Relaxed point defects in LaPt5Si3 (Cmcm)

Each is one defect in a periodic cell, named by the atoms that it adds and removes. Nearby atoms may have rearranged, and its site needn't be the most stable one. Unless it was free, the lattice is the bulk crystal's, which may come from another functional.

One interstitial H atom (HLa4Pt20Si12), relaxed in r2SCAN with the lattice free:
37
Lattice="-1.9789 -6.2303 -0.021 3.8681 -0.0145 -12.7384 15.6487 -0.0281 -25.4222" pbc="T T T"
Pt 17.497 -0.68 -33.675
Pt 15.537 -2.68 -32.896
Si 15.512 -4.885 -32.336
Si 13.741 -4.718 -28.618
La 15.695 -1.989 -28.628
H 13.645 -0.581 -28.648
Pt 11.878 -5.663 -27.351
Pt 13.72 -3.675 -26.449
Si 13.735 -1.474 -25.877
Pt 11.79 -0.028 -25.495
Si 11.762 -4.839 -25.019
Pt 11.747 -2.634 -24.443
Pt 13.746 -0.588 -23.59
La 9.733 -4.314 -22.323
Si 11.711 -1.482 -22.294
Pt 9.696 -0.588 -20.998
Pt 7.762 -2.628 -20.172
Si 7.735 -4.836 -19.605
Pt 11.64 -0.084 -19.066
Si 9.678 -1.503 -18.717
Pt 9.653 -3.69 -18.063
Pt 7.589 -5.711 -17.284
Si 5.749 -4.761 -16.001
La 7.762 -2.061 -15.965
Pt 3.987 -5.672 -14.638
Pt 5.943 -3.657 -13.847
Si 5.937 -1.461 -13.237
Pt 3.96 -0.082 -12.779
Si 3.929 -4.862 -12.296
Pt 3.899 -2.662 -11.71
Pt 5.912 -0.66 -10.92
La 1.911 -4.3 -9.593
Si 3.891 -1.464 -9.582
Pt 1.841 -6.227 -6.45
Si 1.875 -1.427 -5.931
Pt 1.905 -3.635 -5.399
Pt -0.153 -5.646 -4.566
